Relaxed surfaces of InBrNH (Pmn21)

Miller indices refer to the conventional cell with roughly a = 3.5 Å, b = 6.3 Å, c = 5.7 Å. A slab's termination, or an adsorbate's site, needn't be the most stable one. Unless it was free, the lattice is the bulk crystal's, which may come from another functional.

A (010) slab (6 Br, 6 H, 6 In and 6 N atoms), relaxed in r2SCAN+rVV10:
24
Lattice="3.5174 0 0 0 5.7986 0 0 0 31.2764" pbc="T T F"
Br 0 4.378 6.893
H 0 1.728 7.709
N 0 1.269 8.625
In 1.759 5.761 8.569
In 0 2.881 10.038
N 1.759 4.156 9.982
H 1.759 4.599 10.906
Br 1.759 1.392 11.66
Br 0 4.292 13.291
H 0 1.695 14.038
In 1.759 5.784 14.917
N 0 1.258 14.965
N 1.759 4.157 16.312
In 0 2.885 16.36
H 1.759 4.594 17.239
Br 1.759 1.393 17.985
Br 0 4.291 19.617
H 0 1.7 20.37
In 1.759 5.78 21.239
N 0 1.256 21.294
In 0 2.862 22.708
N 1.759 4.168 22.651
H 1.759 4.627 23.568
Br 1.759 1.479 24.383

A (010) slab (8 Br, 8 H, 8 In and 8 N atoms), relaxed in r2SCAN+rVV10 with the first 12 atoms held:
32
Lattice="3.5174 0 0 0 5.7986 0 0 0 37.4449" pbc="T T F"
In 1.759 0.014 14.952
N 0 1.266 14.971
In 0 2.914 16.324
N 1.759 4.166 16.306
H 1.759 4.583 17.238
Br 1.759 1.402 17.938
Br 0 4.301 19.507
H 0 1.684 20.207
In 1.759 0.014 21.121
N 0 1.266 21.139
In 0 2.914 22.492
N 1.759 4.166 22.474
Br 0 4.382 6.915
H 0 1.725 7.728
N 0 1.273 8.648
In 1.759 5.765 8.591
N 1.759 4.159 10.004
In 0 2.885 10.06
H 1.759 4.603 10.927
Br 1.759 1.395 11.681
Br 0 4.302 13.315
H 0 1.677 14.031
H 1.759 4.576 23.413
Br 1.759 1.402 24.13
Br 0 4.295 25.764
H 0 1.704 26.518
N 0 1.259 27.441
In 1.759 5.784 27.385
N 1.759 4.172 28.797
In 0 2.866 28.854
H 1.759 4.624 29.717
Br 1.759 1.483 30.53
